Relaxed structures from a DFT study of the etch step (*Si)2(*SiH)Ge(OH) + H2O(g) → (*Si)(*SiH)Ge(OH)2 + *SiH (H2O breaking the Ge-Si back bond) on Si0.5Ge0.5(100)-(2×1), with one H on each dimer atom

They can include metastable forms, forms that only their symmetry keeps from distorting, and reference structures, such as a clean host or a free molecule. Many lattices were held, and may come from another functional. Learned potentials proposed many of the starting structures, and made any amorphous part.

A slab (28 Ge, 26 H, 2 O and 28 Si atoms), relaxed in r2SCAN+rVV10 with the first 32 atoms held:
84
Lattice="11.0667 0 0 0 11.0667 0 0 0 25" pbc="T T F"
H 3.598 0.842 6.015
H 9.121 0.841 6.005
H 4.704 1.916 6.021
H 10.257 1.954 6.036
H 0.807 3.582 6.037
H 6.372 3.599 6.016
H 1.93 4.685 6.029
H 7.483 4.721 6.046
H 9.133 6.326 6.044
H 3.584 6.371 6
H 4.724 7.489 6.036
H 10.237 7.505 6.044
H 0.831 9.102 6.049
H 6.342 9.119 6.042
H 1.928 10.234 6.016
H 7.467 10.225 6.018
Ge 2.767 0 6.959
Ge 8.3 0 6.959
Si 0 2.767 6.959
Ge 5.533 2.767 6.959
Ge 2.767 5.533 6.959
Si 8.3 5.533 6.959
Si 0 8.3 6.959
Si 5.533 8.3 6.959
Si 1.383 1.383 8.343
Ge 6.917 1.383 8.343
Si 4.15 4.15 8.343
Ge 9.683 4.15 8.343
Si 1.383 6.917 8.343
Si 6.917 6.917 8.343
Ge 4.15 9.683 8.343
Ge 9.683 9.683 8.343
Si 2.726 2.805 9.675
Si 0.055 5.511 9.705
Ge 5.531 5.539 9.728
Ge 2.75 8.282 9.745
Si 8.255 8.301 9.69
Si 5.549 11.046 9.719
Ge -0.001 0.044 9.766
Ge 8.331 2.744 9.79
Ge 4.115 1.38 10.996
Ge 9.664 6.897 10.989
Si 1.37 4.124 11.136
Si 6.935 4.169 11.067
Si 1.4 9.707 11.071
Si 9.715 1.399 11.232
Ge 4.162 6.931 11.228
Ge 6.9 9.66 11.177
Ge 5.538 2.776 12.37
Si 8.277 5.545 12.371
Ge 11.053 8.319 12.372
Si 2.78 11.044 12.382
Si 0.043 2.756 12.579
Ge 2.735 5.493 12.615
Ge 8.332 11.064 12.637
Si 5.527 8.313 12.664
Si 1.462 1.288 13.826
Ge 6.822 1.433 13.945
Ge 9.638 4.224 13.853
Si 6.962 6.83 13.856
Ge 1.298 6.983 13.938
Si 9.784 9.63 13.914
Si 4.092 9.775 13.885
Ge 4.228 4.08 13.953
Si 4.994 0.463 15.145
Si 6.074 5.061 15.129
Si 10.55 6.022 15.14
Ge 8.816 7.754 15.07
Ge 2.263 8.878 15.148
Si 0.51 10.598 15.079
Ge 3.259 2.184 15.154
Ge 7.786 3.312 15.169
O 5.505 8.368 16.334
H 5.351 0.106 16.544
H 5.732 5.438 16.532
H 0.154 11.01 16.471
H 2.818 2.539 16.593
H 8.199 2.978 16.622
H 10.857 5.656 16.555
H 6.434 8.349 16.641
H 2.614 8.534 16.613
O 8.196 8.143 16.751
H 5.057 7.698 16.86
H 8.833 8.653 17.263

A slab (28 Ge, 26 H, 2 O and 28 Si atoms), relaxed in r2SCAN+rVV10 with the first 32 atoms held:
84
Lattice="11.0667 0 0 0 11.0667 0 0 0 25" pbc="T T F"
H 3.598 0.842 6.015
H 9.121 0.841 6.005
H 4.704 1.916 6.021
H 10.257 1.954 6.036
H 0.807 3.582 6.037
H 6.372 3.599 6.016
H 1.93 4.685 6.029
H 7.483 4.721 6.046
H 9.133 6.326 6.044
H 3.584 6.371 6
H 4.724 7.489 6.036
H 10.237 7.505 6.044
H 0.831 9.102 6.049
H 6.342 9.119 6.042
H 1.928 10.234 6.016
H 7.467 10.225 6.018
Ge 2.767 0 6.959
Ge 8.3 0 6.959
Si 0 2.767 6.959
Ge 5.533 2.767 6.959
Ge 2.767 5.533 6.959
Si 8.3 5.533 6.959
Si 0 8.3 6.959
Si 5.533 8.3 6.959
Si 1.383 1.383 8.343
Ge 6.917 1.383 8.343
Si 4.15 4.15 8.343
Ge 9.683 4.15 8.343
Si 1.383 6.917 8.343
Si 6.917 6.917 8.343
Ge 4.15 9.683 8.343
Ge 9.683 9.683 8.343
Si 2.723 2.811 9.672
Si 0.055 5.52 9.708
Ge 5.545 5.523 9.716
Ge 2.722 8.292 9.738
Si 8.262 8.303 9.691
Si 5.561 11.047 9.717
Ge 11.065 0.039 9.777
Ge 8.342 2.723 9.8
Ge 4.125 1.388 10.977
Ge 9.678 6.917 11.004
Si 1.363 4.128 11.135
Si 6.95 4.159 11.066
Si 1.375 9.695 11.102
Ge 4.129 6.91 11.164
Ge 6.914 9.663 11.181
Si 9.717 1.374 11.269
Si 2.774 0.006 12.352
Ge 5.553 2.768 12.37
Si 8.285 5.558 12.355
Ge 11.043 8.309 12.455
Si 0.03 2.779 12.588
Ge 2.755 5.482 12.603
Si 5.464 8.307 12.566
Ge 8.348 11.021 12.715
Si 6.871 6.825 13.732
Si 1.501 1.343 13.805
Si 4.094 9.793 13.819
Ge 9.627 4.268 13.872
Ge 6.843 1.45 13.966
Ge 4.259 4.089 13.951
Ge 1.364 6.974 13.961
Si 9.844 9.629 14.059
H 7.778 7.772 14.428
Si 5.005 0.455 15.119
Si 6.067 5.118 15.136
Ge 2.318 8.9 15.149
Si 0.613 10.666 15.073
Ge 3.289 2.202 15.15
Ge 7.774 3.357 15.19
Si 10.724 5.908 15.231
Ge 9.554 7.957 15.843
H 5.335 0.025 16.508
H 0.297 0.053 16.464
H 0.147 5.312 16.508
H 5.696 5.554 16.51
H 2.835 2.538 16.588
H 8.188 3.024 16.642
H 2.752 8.584 16.594
O 7.999 7.885 16.751
O 10.713 8.399 17.17
H 10.649 9.324 17.435
H 8.229 7.84 17.688

A slab (28 Ge, 26 H, 2 O and 28 Si atoms), relaxed in r2SCAN+rVV10 with the first 32 atoms held:
84
Lattice="11.0667 0 0 0 11.0667 0 0 0 25" pbc="T T F"
H 3.598 0.842 6.015
H 9.121 0.841 6.005
H 4.704 1.916 6.021
H 10.257 1.954 6.036
H 0.807 3.582 6.037
H 6.372 3.599 6.016
H 1.93 4.685 6.029
H 7.483 4.721 6.046
H 9.133 6.326 6.044
H 3.584 6.371 6
H 4.724 7.489 6.036
H 10.237 7.505 6.044
H 0.831 9.102 6.049
H 6.342 9.119 6.042
H 1.928 10.234 6.016
H 7.467 10.225 6.018
Ge 2.767 0 6.959
Ge 8.3 0 6.959
Si 0 2.767 6.959
Ge 5.533 2.767 6.959
Ge 2.767 5.533 6.959
Si 8.3 5.533 6.959
Si 0 8.3 6.959
Si 5.533 8.3 6.959
Si 1.383 1.383 8.343
Ge 6.917 1.383 8.343
Si 4.15 4.15 8.343
Ge 9.683 4.15 8.343
Si 1.383 6.917 8.343
Si 6.917 6.917 8.343
Ge 4.15 9.683 8.343
Ge 9.683 9.683 8.343
Si 2.725 2.805 9.675
Si 0.055 5.51 9.706
Ge 5.531 5.539 9.728
Ge 2.751 8.281 9.745
Si 8.256 8.3 9.69
Si 5.549 11.045 9.719
Ge -0.001 0.045 9.765
Ge 8.331 2.745 9.79
Ge 4.116 1.38 10.994
Ge 9.663 6.894 10.992
Si 1.37 4.124 11.136
Si 6.937 4.17 11.067
Si 1.401 9.707 11.07
Si 9.715 1.401 11.231
Ge 4.162 6.93 11.229
Ge 6.899 9.657 11.177
Ge 5.54 2.774 12.367
Si 8.276 5.545 12.375
Ge 11.055 8.318 12.37
Si 2.781 11.044 12.381
Si 0.041 2.757 12.58
Ge 2.734 5.493 12.616
Ge 8.332 11.062 12.632
Si 5.527 8.311 12.667
Si 1.462 1.288 13.824
Ge 6.82 1.428 13.941
Ge 4.229 4.077 13.949
Ge 9.636 4.222 13.858
Si 6.962 6.83 13.861
Ge 1.297 6.983 13.94
Si 9.785 9.631 13.909
Si 4.09 9.774 13.885
Si 4.993 0.46 15.145
Si 6.075 5.055 15.129
Si 10.547 6.024 15.144
Ge 8.816 7.761 15.07
Ge 2.261 8.879 15.149
Si 0.51 10.599 15.077
Ge 3.26 2.184 15.151
Ge 7.784 3.303 15.169
O 5.498 8.365 16.361
H 5.352 0.104 16.543
H 5.729 5.429 16.532
H 0.148 11.012 16.468
H 2.82 2.541 16.59
H 8.194 2.96 16.62
H 10.855 5.658 16.557
H 6.438 8.354 16.638
H 2.615 8.535 16.613
H 5.093 7.638 16.843
O 8.206 8.17 16.752
H 8.779 8.806 17.193

A slab (28 Ge, 26 H, 2 O and 28 Si atoms), relaxed in r2SCAN+rVV10 with the first 32 atoms held:
84
Lattice="11.0667 0 0 0 11.0667 0 0 0 25" pbc="T T F"
H 3.598 0.842 6.015
H 9.121 0.841 6.005
H 4.704 1.916 6.021
H 10.257 1.954 6.036
H 0.807 3.582 6.037
H 6.372 3.599 6.016
H 1.93 4.685 6.029
H 7.483 4.721 6.046
H 9.133 6.326 6.044
H 3.584 6.371 6
H 4.724 7.489 6.036
H 10.237 7.505 6.044
H 0.831 9.102 6.049
H 6.342 9.119 6.042
H 1.928 10.234 6.016
H 7.467 10.225 6.018
Ge 2.767 0 6.959
Ge 8.3 0 6.959
Si 0 2.767 6.959
Ge 5.533 2.767 6.959
Ge 2.767 5.533 6.959
Si 8.3 5.533 6.959
Si 0 8.3 6.959
Si 5.533 8.3 6.959
Si 1.383 1.383 8.343
Ge 6.917 1.383 8.343
Si 4.15 4.15 8.343
Ge 9.683 4.15 8.343
Si 1.383 6.917 8.343
Si 6.917 6.917 8.343
Ge 4.15 9.683 8.343
Ge 9.683 9.683 8.343
Si 2.723 2.807 9.674
Si 0.054 5.512 9.706
Ge 5.532 5.537 9.726
Ge 2.75 8.281 9.745
Si 8.257 8.3 9.69
Si 5.55 11.046 9.719
Ge 11.065 0.044 9.765
Ge 8.332 2.744 9.792
Ge 4.116 1.384 10.991
Ge 9.667 6.899 10.993
Si 1.367 4.124 11.137
Si 6.937 4.171 11.068
Si 1.393 9.7 11.069
Si 9.715 1.399 11.234
Ge 4.158 6.922 11.226
Ge 6.908 9.666 11.177
Ge 5.532 2.784 12.369
Si 8.279 5.546 12.372
Ge 11.045 8.326 12.384
Si 2.768 11.053 12.367
Si 0.038 2.758 12.582
Ge 2.727 5.493 12.621
Si 5.537 8.303 12.649
Ge 8.344 11.06 12.646
Si 1.458 1.285 13.828
Si 4.08 9.767 13.846
Ge 6.829 1.443 13.935
Ge 9.641 4.234 13.862
Si 6.983 6.84 13.856
Ge 1.286 6.98 13.944
Si 9.778 9.621 13.94
Ge 4.227 4.086 13.958
Si 4.984 0.46 15.102
Si 6.062 5.088 15.132
Ge 8.807 7.773 15.14
Ge 2.266 8.873 15.144
Si 0.514 10.595 15.084
Ge 3.253 2.186 15.153
Ge 7.773 3.331 15.167
Si 10.536 6.031 15.16
H 5.337 0.054 16.501
H 5.716 5.49 16.525
H 0.188 11.018 16.48
H 2.831 2.515 16.603
H 8.177 2.982 16.624
H 10.869 5.629 16.557
H 2.671 8.539 16.597
H 7.392 0.297 16.81
O 8.329 8.135 16.826
O 8.262 10.95 16.759
H 8.299 9.101 16.947
H 8.87 0.503 17.176

A slab (28 Ge, 26 H, 2 O and 28 Si atoms), relaxed in r2SCAN+rVV10 with the first 32 atoms held:
84
Lattice="11.0667 0 0 0 11.0667 0 0 0 25" pbc="T T F"
H 3.598 0.842 6.015
H 9.121 0.841 6.005
H 4.704 1.916 6.021
H 10.257 1.954 6.036
H 0.807 3.582 6.037
H 6.372 3.599 6.016
H 1.93 4.685 6.029
H 7.483 4.721 6.046
H 9.133 6.326 6.044
H 3.584 6.371 6
H 4.724 7.489 6.036
H 10.237 7.505 6.044
H 0.831 9.102 6.049
H 6.342 9.119 6.042
H 1.928 10.234 6.016
H 7.467 10.225 6.018
Ge 2.767 0 6.959
Ge 8.3 0 6.959
Si 0 2.767 6.959
Ge 5.533 2.767 6.959
Ge 2.767 5.533 6.959
Si 8.3 5.533 6.959
Si 0 8.3 6.959
Si 5.533 8.3 6.959
Si 1.383 1.383 8.343
Ge 6.917 1.383 8.343
Si 4.15 4.15 8.343
Ge 9.683 4.15 8.343
Si 1.383 6.917 8.343
Si 6.917 6.917 8.343
Ge 4.15 9.683 8.343
Ge 9.683 9.683 8.343
Si 2.724 2.809 9.675
Si 0.056 5.512 9.707
Ge 5.53 5.536 9.727
Ge 2.747 8.281 9.745
Si 8.259 8.3 9.69
Si 5.55 11.047 9.718
Ge 11.065 0.043 9.765
Ge 8.332 2.742 9.791
Ge 4.116 1.383 10.991
Ge 9.669 6.901 10.995
Si 1.368 4.126 11.14
Si 6.932 4.165 11.066
Si 1.392 9.7 11.072
Si 9.716 1.399 11.233
Ge 4.151 6.92 11.226
Ge 6.907 9.664 11.174
Ge 5.534 2.774 12.375
Si 8.283 5.537 12.362
Ge 11.055 8.318 12.394
Si 2.768 11.053 12.365
Si 0.04 2.757 12.579
Ge 2.723 5.495 12.632
Si 5.523 8.31 12.641
Ge 8.342 11.06 12.643
Si 1.454 1.28 13.823
Si 6.959 6.825 13.827
Si 4.075 9.772 13.849
Ge 6.826 1.432 13.944
Ge 9.644 4.233 13.856
Si 9.785 9.629 13.939
Ge 4.219 4.072 13.961
Ge 1.292 6.984 13.973
Si 4.994 0.446 15.123
Si 6.069 5.067 15.119
Ge 8.794 7.76 15.07
Si 0.516 10.602 15.101
Ge 3.253 2.168 15.155
Ge 7.787 3.317 15.165
Si 10.533 6.025 15.166
Ge 2.267 8.884 15.164
H 0.177 0.011 16.473
H 5.344 0.033 16.512
H 5.739 5.498 16.512
H 2.819 2.51 16.599
H 8.192 2.984 16.62
H 10.816 5.613 16.568
H 2.706 8.561 16.608
O 8.291 8.281 16.755
H 7.64 7.673 17.122
O 10.94 8.329 17.5
H 9.965 8.387 17.492
H 0.169 9.098 17.995

A slab (28 Ge, 26 H, 2 O and 28 Si atoms), relaxed in r2SCAN+rVV10 with the first 32 atoms held:
84
Lattice="11.0667 0 0 0 11.0667 0 0 0 25" pbc="T T F"
H 3.598 0.842 6.015
H 9.121 0.841 6.005
H 4.704 1.916 6.021
H 10.257 1.954 6.036
H 0.807 3.582 6.037
H 6.372 3.599 6.016
H 1.93 4.685 6.029
H 7.483 4.721 6.046
H 9.133 6.326 6.044
H 3.584 6.371 6
H 4.724 7.489 6.036
H 10.237 7.505 6.044
H 0.831 9.102 6.049
H 6.342 9.119 6.042
H 1.928 10.234 6.016
H 7.467 10.225 6.018
Ge 2.767 0 6.959
Ge 8.3 0 6.959
Si 0 2.767 6.959
Ge 5.533 2.767 6.959
Ge 2.767 5.533 6.959
Si 8.3 5.533 6.959
Si 0 8.3 6.959
Si 5.533 8.3 6.959
Si 1.383 1.383 8.343
Ge 6.917 1.383 8.343
Si 4.15 4.15 8.343
Ge 9.683 4.15 8.343
Si 1.383 6.917 8.343
Si 6.917 6.917 8.343
Ge 4.15 9.683 8.343
Ge 9.683 9.683 8.343
Si 2.723 2.808 9.673
Si 0.053 5.512 9.706
Ge 5.534 5.536 9.728
Ge 2.751 8.281 9.745
Si 8.256 8.3 9.69
Si 5.55 11.046 9.719
Ge 11.064 0.045 9.764
Ge 8.331 2.744 9.791
Ge 4.115 1.384 10.99
Ge 9.664 6.898 10.993
Si 1.366 4.124 11.136
Si 6.939 4.171 11.071
Si 1.393 9.701 11.068
Si 9.714 1.4 11.232
Ge 4.163 6.925 11.226
Ge 6.904 9.663 11.176
Ge 5.536 2.776 12.37
Si 8.278 5.549 12.377
Ge 11.047 8.324 12.38
Si 2.766 11.055 12.366
Si 0.035 2.761 12.58
Ge 2.73 5.493 12.614
Ge 8.344 11.056 12.64
Si 5.537 8.304 12.657
Si 1.452 1.286 13.824
Si 4.079 9.773 13.847
Ge 6.833 1.436 13.938
Ge 9.638 4.233 13.863
Si 6.98 6.84 13.867
Ge 1.29 6.977 13.94
Si 9.777 9.615 13.934
Ge 4.226 4.082 13.952
Si 4.981 0.47 15.102
Ge 3.245 2.189 15.149
Si 6.069 5.07 15.123
Ge 8.813 7.762 15.144
Ge 2.251 8.886 15.128
Si 0.498 10.605 15.085
Ge 7.781 3.317 15.174
Si 10.545 6.029 15.158
H 5.322 0.074 16.507
H 5.716 5.452 16.524
H 0.169 11.02 16.479
H 2.825 2.52 16.599
H 8.183 2.973 16.626
H 10.883 5.634 16.555
H 2.645 8.554 16.593
O 5.612 8.313 16.658
O 8.398 8.148 16.84
H 5.196 9.171 16.815
H 7.429 8.222 16.921
H 5.007 7.659 17.023

A slab (28 Ge, 26 H, 2 O and 28 Si atoms), relaxed in r2SCAN+rVV10 with the first 32 atoms held:
84
Lattice="11.0667 0 0 0 11.0667 0 0 0 25" pbc="T T F"
H 3.598 0.842 6.015
H 9.121 0.841 6.005
H 4.704 1.916 6.021
H 10.257 1.954 6.036
H 0.807 3.582 6.037
H 6.372 3.599 6.016
H 1.93 4.685 6.029
H 7.483 4.721 6.046
H 9.133 6.326 6.044
H 3.584 6.371 6
H 4.724 7.489 6.036
H 10.237 7.505 6.044
H 0.831 9.102 6.049
H 6.342 9.119 6.042
H 1.928 10.234 6.016
H 7.467 10.225 6.018
Ge 2.767 0 6.959
Ge 8.3 0 6.959
Si 0 2.767 6.959
Ge 5.533 2.767 6.959
Ge 2.767 5.533 6.959
Si 8.3 5.533 6.959
Si 0 8.3 6.959
Si 5.533 8.3 6.959
Si 1.383 1.383 8.343
Ge 6.917 1.383 8.343
Si 4.15 4.15 8.343
Ge 9.683 4.15 8.343
Si 1.383 6.917 8.343
Si 6.917 6.917 8.343
Ge 4.15 9.683 8.343
Ge 9.683 9.683 8.343
Si 2.723 2.811 9.673
Si 0.055 5.52 9.708
Ge 5.545 5.524 9.717
Ge 2.722 8.293 9.737
Si 8.262 8.303 9.691
Si 5.56 11.047 9.717
Ge 11.065 0.038 9.776
Ge 8.341 2.726 9.802
Ge 4.126 1.388 10.976
Ge 9.685 6.924 11.005
Si 1.361 4.128 11.135
Si 6.952 4.165 11.07
Si 1.376 9.695 11.101
Ge 4.127 6.91 11.165
Ge 6.916 9.664 11.181
Si 9.716 1.373 11.266
Si 2.773 0.005 12.351
Ge 5.555 2.766 12.367
Si 8.3 5.559 12.36
Ge 11.045 8.315 12.46
Si 0.034 2.77 12.585
Ge 2.746 5.488 12.605
Si 5.461 8.31 12.565
Ge 8.353 11.018 12.714
Si 6.856 6.808 13.725
Si 1.49 1.323 13.807
Si 4.084 9.788 13.82
Ge 4.239 4.073 13.94
Ge 9.633 4.254 13.871
Ge 6.84 1.442 13.96
Ge 1.358 6.977 13.972
Si 9.842 9.626 14.066
H 7.724 7.736 14.505
Si 5.001 0.452 15.115
Ge 3.275 2.189 15.148
Si 6.053 5.087 15.116
Si 0.597 10.667 15.108
Ge 7.776 3.343 15.185
Si 10.72 5.891 15.235
Ge 2.311 8.906 15.163
Ge 9.578 7.953 15.87
H 5.34 0.018 16.501
H 0.29 0.09 16.48
H 0.147 5.294 16.509
H 5.703 5.552 16.49
H 7.33 7.865 16.533
H 2.834 2.535 16.587
H 8.18 3.019 16.64
H 2.772 8.576 16.596
O 8.174 7.967 16.985
O 10.817 8.459 17.082
H 10.377 8.847 17.848

A slab (28 Ge, 26 H, 2 O and 28 Si atoms), relaxed in r2SCAN+rVV10 with the first 32 atoms held:
84
Lattice="11.0667 0 0 0 11.0667 0 0 0 25" pbc="T T F"
H 3.598 0.842 6.015
H 9.121 0.841 6.005
H 4.704 1.916 6.021
H 10.257 1.954 6.036
H 0.807 3.582 6.037
H 6.372 3.599 6.016
H 1.93 4.685 6.029
H 7.483 4.721 6.046
H 9.133 6.326 6.044
H 3.584 6.371 6
H 4.724 7.489 6.036
H 10.237 7.505 6.044
H 0.831 9.102 6.049
H 6.342 9.119 6.042
H 1.928 10.234 6.016
H 7.467 10.225 6.018
Ge 2.767 0 6.959
Ge 8.3 0 6.959
Si 0 2.767 6.959
Ge 5.533 2.767 6.959
Ge 2.767 5.533 6.959
Si 8.3 5.533 6.959
Si 0 8.3 6.959
Si 5.533 8.3 6.959
Si 1.383 1.383 8.343
Ge 6.917 1.383 8.343
Si 4.15 4.15 8.343
Ge 9.683 4.15 8.343
Si 1.383 6.917 8.343
Si 6.917 6.917 8.343
Ge 4.15 9.683 8.343
Ge 9.683 9.683 8.343
Si 2.724 2.811 9.673
Si 0.055 5.521 9.709
Ge 5.545 5.524 9.717
Ge 2.724 8.291 9.736
Si 8.262 8.303 9.692
Si 5.561 11.047 9.717
Ge 11.064 0.039 9.775
Ge 8.341 2.724 9.8
Ge 4.128 1.389 10.977
Ge 9.681 6.92 11.007
Si 1.363 4.129 11.134
Si 6.952 4.16 11.066
Si 1.379 9.698 11.097
Ge 4.131 6.912 11.166
Ge 6.916 9.664 11.182
Si 9.716 1.373 11.267
Si 2.777 0.005 12.351
Ge 5.556 2.77 12.369
Si 8.289 5.557 12.357
Ge 11.044 8.32 12.453
Si 0.036 2.772 12.584
Ge 2.755 5.484 12.601
Si 5.468 8.306 12.569
Ge 8.35 11.022 12.718
Si 6.871 6.819 13.734
Si 1.499 1.331 13.803
Si 4.096 9.793 13.821
Ge 4.257 4.088 13.948
Ge 9.626 4.25 13.868
Ge 6.842 1.45 13.964
Ge 1.365 6.983 13.955
Si 9.854 9.642 14.063
H 7.769 7.762 14.447
Si 5.004 0.458 15.119
Ge 3.285 2.2 15.143
Si 6.064 5.113 15.135
Ge 2.31 8.916 15.147
Si 0.604 10.683 15.108
Ge 7.771 3.352 15.194
Si 10.712 5.911 15.205
Ge 9.548 7.96 15.822
H 5.337 0.028 16.507
H 0.302 0.099 16.481
H 0.132 5.352 16.505
H 5.694 5.553 16.508
H 2.834 2.539 16.582
H 8.187 3.016 16.644
H 2.748 8.571 16.589
O 8.015 7.848 16.761
O 10.655 8.592 17.127
H 0.096 7.884 17.539
H 8.225 8.16 17.65

A slab (28 Ge, 26 H, 2 O and 28 Si atoms), relaxed in r2SCAN+rVV10 with the first 32 atoms held:
84
Lattice="11.0667 0 0 0 11.0667 0 0 0 25" pbc="T T F"
H 3.598 0.842 6.015
H 9.121 0.841 6.005
H 4.704 1.916 6.021
H 10.257 1.954 6.036
H 0.807 3.582 6.037
H 6.372 3.599 6.016
H 1.93 4.685 6.029
H 7.483 4.721 6.046
H 9.133 6.326 6.044
H 3.584 6.371 6
H 4.724 7.489 6.036
H 10.237 7.505 6.044
H 0.831 9.102 6.049
H 6.342 9.119 6.042
H 1.928 10.234 6.016
H 7.467 10.225 6.018
Ge 2.767 0 6.959
Ge 8.3 0 6.959
Si 0 2.767 6.959
Ge 5.533 2.767 6.959
Ge 2.767 5.533 6.959
Si 8.3 5.533 6.959
Si 0 8.3 6.959
Si 5.533 8.3 6.959
Si 1.383 1.383 8.343
Ge 6.917 1.383 8.343
Si 4.15 4.15 8.343
Ge 9.683 4.15 8.343
Si 1.383 6.917 8.343
Si 6.917 6.917 8.343
Ge 4.15 9.683 8.343
Ge 9.683 9.683 8.343
Si 2.723 2.812 9.672
Si 0.054 5.522 9.709
Ge 5.546 5.523 9.716
Ge 2.721 8.292 9.737
Si 8.262 8.303 9.693
Si 5.562 11.047 9.717
Ge 11.065 0.037 9.776
Ge 8.342 2.723 9.802
Ge 4.127 1.389 10.974
Ge 9.682 6.921 11.008
Si 1.361 4.128 11.134
Si 6.954 4.163 11.068
Si 1.374 9.694 11.102
Ge 4.127 6.91 11.16
Ge 6.915 9.663 11.183
Si 9.716 1.368 11.27
Si 2.776 0.004 12.346
Ge 5.555 2.768 12.366
Si 8.292 5.56 12.361
Ge 11.045 8.311 12.464
Si 0.034 2.77 12.583
Ge 2.755 5.482 12.599
Si 5.461 8.304 12.561
Ge 8.352 11.013 12.726
Si 6.866 6.825 13.731
Si 1.497 1.327 13.799
Si 4.089 9.788 13.814
Ge 4.256 4.084 13.945
Ge 9.63 4.252 13.87
Ge 6.843 1.451 13.962
Ge 1.371 6.976 13.964
Si 9.854 9.626 14.084
H 7.741 7.778 14.459
Si 5.001 0.455 15.107
Ge 3.282 2.198 15.142
Si 6.06 5.115 15.13
Si 0.609 10.682 15.112
Ge 7.771 3.356 15.191
Si 10.736 5.885 15.224
Ge 2.314 8.91 15.159
Ge 9.593 7.926 15.862
H 5.337 0.021 16.496
H 0.312 0.115 16.48
H 0.169 5.296 16.502
H 5.687 5.553 16.502
H 2.836 2.534 16.583
H 8.182 3.019 16.642
H 2.777 8.577 16.593
O 8.144 7.622 16.887
H 7.686 8.44 17.11
O 10.769 8.588 17.077
H 10.616 8.174 17.935

A slab (28 Ge, 26 H, 2 O and 28 Si atoms), relaxed in r2SCAN+rVV10 with the first 32 atoms held:
84
Lattice="11.0667 0 0 0 11.0667 0 0 0 25" pbc="T T F"
H 3.598 0.842 6.015
H 9.121 0.841 6.006
H 4.704 1.916 6.021
H 10.257 1.954 6.036
H 0.807 3.582 6.037
H 6.372 3.599 6.017
H 1.93 4.685 6.029
H 7.483 4.721 6.046
H 9.133 6.326 6.044
H 3.584 6.371 6
H 4.724 7.488 6.036
H 10.237 7.505 6.044
H 0.831 9.102 6.049
H 6.342 9.119 6.042
H 1.928 10.234 6.017
H 7.467 10.225 6.018
Ge 2.767 0 6.959
Ge 8.3 0 6.959
Si 0 2.767 6.959
Ge 5.533 2.767 6.959
Ge 2.767 5.533 6.959
Si 8.3 5.533 6.959
Si 0 8.3 6.959
Si 5.533 8.3 6.959
Si 1.383 1.383 8.343
Ge 6.917 1.383 8.343
Si 4.15 4.15 8.343
Ge 9.683 4.15 8.343
Si 1.383 6.917 8.343
Si 6.917 6.917 8.343
Ge 4.15 9.683 8.343
Ge 9.683 9.683 8.343
Si 2.723 2.811 9.673
Si 0.054 5.52 9.709
Ge 5.544 5.525 9.717
Ge 2.722 8.292 9.737
Si 8.262 8.303 9.692
Si 5.56 11.046 9.717
Ge 11.065 0.037 9.776
Ge 8.341 2.726 9.802
Ge 4.126 1.387 10.977
Ge 9.684 6.923 11.007
Si 1.36 4.127 11.136
Si 6.951 4.164 11.071
Si 1.377 9.694 11.101
Ge 4.128 6.911 11.167
Ge 6.914 9.663 11.181
Si 9.715 1.372 11.266
Si 2.773 0.003 12.351
Ge 5.554 2.765 12.369
Si 8.299 5.558 12.361
Ge 11.047 8.314 12.461
Si 0.033 2.769 12.585
Ge 2.745 5.489 12.603
Si 5.461 8.311 12.568
Ge 8.351 11.018 12.713
Si 6.854 6.806 13.726
Si 1.488 1.319 13.806
Si 4.082 9.787 13.824
Ge 4.233 4.07 13.942
Ge 9.631 4.252 13.872
Ge 6.838 1.439 13.963
Ge 1.36 6.977 13.974
Si 9.84 9.627 14.063
H 7.72 7.731 14.513
Si 4.998 0.451 15.119
Ge 3.271 2.186 15.15
Si 6.049 5.083 15.115
Si 0.593 10.667 15.112
Ge 7.774 3.341 15.187
Si 10.719 5.891 15.233
Ge 2.308 8.906 15.169
Ge 9.571 7.951 15.859
H 5.336 0.018 16.506
H 0.287 0.101 16.479
H 0.14 5.297 16.512
H 5.705 5.554 16.49
H 2.829 2.532 16.589
H 8.177 3.018 16.643
H 7.344 7.728 16.566
H 2.771 8.575 16.601
O 8.179 7.952 16.988
O 10.805 8.484 17.065
H 10.363 8.77 17.874
